Relaxed crystal structures

AgBi5Se8 (F-43m), relaxed in r2SCAN+rVV10:
{"group": "F-43m", "cell": {"a": 12.026}, "sites": [["Ag", "4a", 0, 0, 0], ["Bi", "4c", 0.25, 0.25, 0.25], ["Bi", "16e", 0.6299, 0.6299, 0.6299], ["Se", "16e", 0.3832, 0.3832, 0.3832], ["Se", "16e", 0.8711, 0.8711, 0.8711]]}

LiBiSe2 (P-3m1), relaxed in r2SCAN+rVV10:
{"group": "P-3m1", "cell": {"a": 4.059, "c": 6.742}, "sites": [["Bi", "1a", 0, 0, 0], ["Li", "1b", 0, 0, 0.5], ["Se", "2d", "1/3", "2/3", 0.2651]]}

LiBiSe2 (C2/c), relaxed in r2SCAN+rVV10:
{"group": "C2/c", "cell": {"a": 8.142, "b": 16.482, "c": 7.08, "beta": 125.78}, "sites": [["Bi", "4e", 0, 0.9405, 0.25], ["Bi", "4e", 0, 0.1844, 0.25], ["Li", "4e", 0, 0.4233, 0.25], ["Li", "4e", 0, 0.7031, 0.25], ["Se", "8f", 0.2627, 0.0618, 0.2614], ["Se", "8f", 0.2436, 0.3131, 0.2395]]}

KBiSe2 (C2/c), relaxed in r2SCAN+rVV10:
{"group": "C2/c", "cell": {"a": 8.994, "b": 17.099, "c": 7.427, "beta": 123.07}, "sites": [["Bi", "4e", 0, 0.928, 0.25], ["Bi", "4e", 0, 0.1819, 0.25], ["K", "4e", 0, 0.4441, 0.25], ["K", "4e", 0, 0.6838, 0.25], ["Se", "8f", 0.2073, 0.0649, 0.2262], ["Se", "8f", 0.2701, 0.3179, 0.2779]]}

KBiSe2 (C2/c), relaxed in r2SCAN+rVV10:
{"group": "C2/c", "cell": {"a": 8.91, "b": 9.231, "c": 7.424, "beta": 122.23}, "sites": [["Bi", "4e", 0, 0.0856, 0.25], ["K", "4e", 0, 0.6312, 0.25], ["Se", "8f", 0.2804, 0.3987, 0.2783]]}

Bi2MgSe4 (Imma), relaxed in r2SCAN:
{"group": "Imma", "cell": {"a": 8.236, "b": 8.224, "c": 11.296}, "sites": [["Bi", "4a", 0, 0, 0], ["Bi", "4d", 0.25, 0.25, 0.75], ["Mg", "4b", 0, 0, 0.5], ["Se", "8h", 0, 0.0033, 0.2589], ["Se", "8i", 0.261, 0.25, 0.0095]]}

CaBi2Se4 (Imma), relaxed in r2SCAN:
{"group": "Imma", "cell": {"a": 8.429, "b": 8.451, "c": 11.692}, "sites": [["Bi", "4a", 0, 0, 0], ["Bi", "4d", 0.25, 0.25, 0.75], ["Ca", "4b", 0, 0, 0.5], ["Se", "8h", 0, 0.9943, 0.25], ["Se", "8i", 0.2485, 0.25, 0.0033]]}

Bi2MgSe4 (P4122), relaxed in r2SCAN:
{"group": "P4_122", "cell": {"a": 8.158, "c": 11.542}, "sites": [["Bi", "4a", 0, 0.2611, 0], ["Bi", "4b", 0.5, 0.2596, 0], ["Mg", "4a", 0, 0.7527, 0], ["Se", "8d", 0.2459, 0.9916, 0.0091], ["Se", "8d", 0.2456, 0.5121, 0.0018]]}

BaBi2Se4 (Imma), relaxed in r2SCAN:
{"group": "Imma", "cell": {"a": 8.723, "b": 8.87, "c": 12.203}, "sites": [["Bi", "4a", 0, 0, 0], ["Bi", "4d", 0.25, 0.25, 0.75], ["Ba", "4b", 0, 0, 0.5], ["Se", "8h", 0, 0.9795, 0.24], ["Se", "8i", 0.2303, 0.25, 0.9959]]}

SrBi2Se4 (Imma), relaxed in r2SCAN+rVV10:
{"group": "Imma", "cell": {"a": 8.522, "b": 8.575, "c": 11.878}, "sites": [["Bi", "4a", 0, 0, 0], ["Bi", "4d", 0.25, 0.25, 0.75], ["Sr", "4b", 0, 0, 0.5], ["Se", "8h", 0, 0.9899, 0.245], ["Se", "8i", 0.2401, 0.25, 1.0008]]}
